Relaxed point defects in HfCl4 (P2/c)

Each is one defect in a periodic cell, named by the atoms that it adds and removes. Nearby atoms may have rearranged, and its site needn't be the most stable one. Unless it was free, the lattice is the bulk crystal's, which may come from another functional.

Nb in place of one Hf atom (Cl40Hf9Nb, charge -1, atomic moments summing to 1.7 μB), loosely relaxed in r2SCAN+rVV10:
50
Lattice="-8.3092 0 5.8042 4.2571 -7.3122 5.8566 2.2311 7.3122 11.687" pbc="T T T"
Cl 0.489 -0.957 2.851
Hf -1.513 -1.087 4.241
Cl -0.464 -2.573 5.708
Cl -0.553 0.843 5.797
Cl 2.627 -4.783 5.909
Cl -3.443 -0.777 5.864
Hf -2.514 1.182 7.242
Nb 3.747 -6.302 7.314
Cl -1.402 -4.578 8.601
Cl -1.368 2.637 8.635
Cl -1.575 -0.798 8.747
Cl -4.658 -2.676 8.848
Cl 1.633 -2.685 8.842
Cl -4.454 0.803 8.755
Cl 1.804 0.787 8.788
Cl 1.737 -6.446 8.872
Cl 1.687 4.77 8.887
Hf -3.535 -1.188 10.189
Hf 2.744 -1.222 10.215
Cl -2.547 -6.416 11.558
Cl 3.883 -2.676 11.583
Cl -2.419 -2.64 11.582
Cl -2.446 4.61 11.554
Cl -5.489 -0.784 11.661
Cl 0.797 -0.827 11.69
Cl -2.614 0.823 11.654
Cl 3.668 0.781 11.68
Cl 0.722 6.361 11.75
Cl 0.612 -4.591 11.817
Cl 0.596 2.639 11.774
Cl -5.703 2.686 11.778
Hf -4.566 1.204 13.116
Hf 1.722 1.177 13.15
Cl -3.444 -4.794 14.536
Cl -3.444 2.67 14.49
Cl 2.839 2.654 14.507
Cl -3.643 6.552 14.549
Cl -3.621 -0.798 14.557
Cl 2.634 -0.818 14.598
Cl -0.24 0.79 14.603
Cl -0.461 -2.663 14.719
Cl -0.463 4.683 14.676
Hf 0.682 -1.199 16.085
Hf -5.576 6.256 16.171
Cl -4.398 4.705 17.413
Cl -1.263 -0.804 17.535
Cl 1.627 0.784 17.501
Cl -1.44 2.633 17.597
Hf -0.308 1.197 19.014
Cl -2.271 0.87 20.461

Nb in place of one Hf atom (Cl40Hf9Nb, charge -3), loosely relaxed in r2SCAN+rVV10:
50
Lattice="-8.3092 0 5.8042 4.2571 -7.3122 5.8566 2.2311 7.3122 11.687" pbc="T T T"
Cl 0.667 -1.164 2.711
Hf -1.398 -0.909 3.951
Cl -0.372 -2.352 5.622
Cl -0.55 0.983 5.708
Cl -3.376 -0.749 5.784
Cl 2.67 -4.963 5.913
Hf -2.519 1.148 7.12
Nb 3.756 -6.609 7.316
Cl -1.396 -4.529 8.596
Cl -1.411 2.579 8.62
Cl -1.554 -0.811 8.697
Cl -4.442 0.78 8.718
Cl 1.659 -6.346 8.762
Cl -4.596 -2.709 8.843
Cl 1.655 -2.662 8.838
Cl 1.805 0.801 8.79
Cl 1.59 4.949 8.975
Hf -3.511 -1.165 10.137
Hf 2.75 -1.199 10.222
Cl 3.883 -2.657 11.592
Cl -2.398 -2.591 11.577
Cl -5.466 -0.795 11.648
Cl -2.598 0.846 11.631
Cl -2.519 4.581 11.561
Cl -2.454 -6.351 11.673
Cl 0.793 -0.84 11.704
Cl 3.668 0.786 11.691
Cl 0.604 -4.533 11.808
Cl 0.605 2.6 11.772
Cl -5.69 2.677 11.771
Cl 0.541 6.171 11.872
Hf -4.562 1.175 13.095
Hf 1.717 1.159 13.186
Cl -3.445 -4.974 14.536
Cl -3.609 -0.814 14.548
Cl -3.446 2.634 14.486
Cl 2.814 2.635 14.545
Cl 2.617 -0.834 14.615
Cl -0.268 0.813 14.623
Cl -3.717 6.573 14.622
Cl -0.474 -2.615 14.714
Cl -0.465 4.704 14.671
Hf 0.657 -1.163 16.126
Hf -5.691 6.412 16.451
Cl -4.41 4.695 17.408
Cl 1.607 0.769 17.529
Cl -1.287 -0.828 17.582
Cl -1.43 2.564 17.623
Hf -0.315 1.162 19.127
Cl -2.279 0.981 20.553

Nb in place of one Hf atom (Cl40Hf9Nb, charge -2, atomic moments summing to 0.8 μB), loosely relaxed in r2SCAN+rVV10:
50
Lattice="-8.3092 0 5.8042 4.2571 -7.3122 5.8566 2.2311 7.3122 11.687" pbc="T T T"
Cl 0.593 -1.07 2.756
Hf -1.46 -0.977 4.03
Cl -0.465 -2.466 5.611
Cl -0.539 0.903 5.748
Cl -3.406 -0.742 5.795
Cl 2.607 -4.928 5.871
Nb 3.752 -6.489 7.25
Hf -2.509 1.156 7.165
Cl -1.396 -4.537 8.58
Cl -1.379 2.59 8.621
Cl -1.571 -0.817 8.718
Cl -4.446 0.782 8.722
Cl 1.74 -6.325 8.835
Cl 1.644 -2.672 8.827
Cl 1.806 0.791 8.783
Cl -4.633 -2.71 8.855
Cl 1.661 4.879 8.998
Hf -3.531 -1.18 10.154
Hf 2.745 -1.218 10.212
Cl -2.491 4.571 11.544
Cl -2.522 -6.254 11.557
Cl 3.883 -2.675 11.572
Cl -2.419 -2.604 11.585
Cl -5.483 -0.771 11.644
Cl -2.615 0.838 11.641
Cl 0.797 -0.831 11.687
Cl 3.665 0.777 11.687
Cl 0.614 -4.551 11.821
Cl 0.599 2.617 11.773
Cl -5.707 2.696 11.778
Cl 0.571 6.232 11.834
Hf -4.568 1.209 13.102
Hf 1.721 1.174 13.168
Cl -3.429 -4.946 14.505
Cl -3.451 2.665 14.488
Cl 2.827 2.655 14.516
Cl -3.621 -0.794 14.552
Cl 2.616 -0.819 14.611
Cl -0.248 0.802 14.611
Cl -0.504 4.722 14.637
Cl -3.701 6.59 14.611
Cl -0.477 -2.633 14.713
Hf 0.663 -1.189 16.115
Hf -5.658 6.397 16.405
Cl 1.608 0.759 17.523
Cl -4.372 4.765 17.46
Cl -1.281 -0.823 17.555
Cl -1.437 2.584 17.604
Hf -0.321 1.174 19.088
Cl -2.299 0.931 20.493
